Relaxed crystal structures

K4Sn3GeO6 (R3), relaxed in r2SCAN+rVV10:
{"group": "R3", "cell": {"a": 11.547, "c": 7.166}, "sites": [["K", "3a", 0, 0, 0.48], ["K", "9b", 0.9984, 0.4893, 0.4912], ["Ge", "3a", 0, 0, 0.0161], ["Sn", "9b", 0.8308, 0.1709, 0.6493], ["O", "9b", 0.0907, 0.1642, 0.1392], ["O", "9b", 0.2385, 0.9963, 0.4975]]}
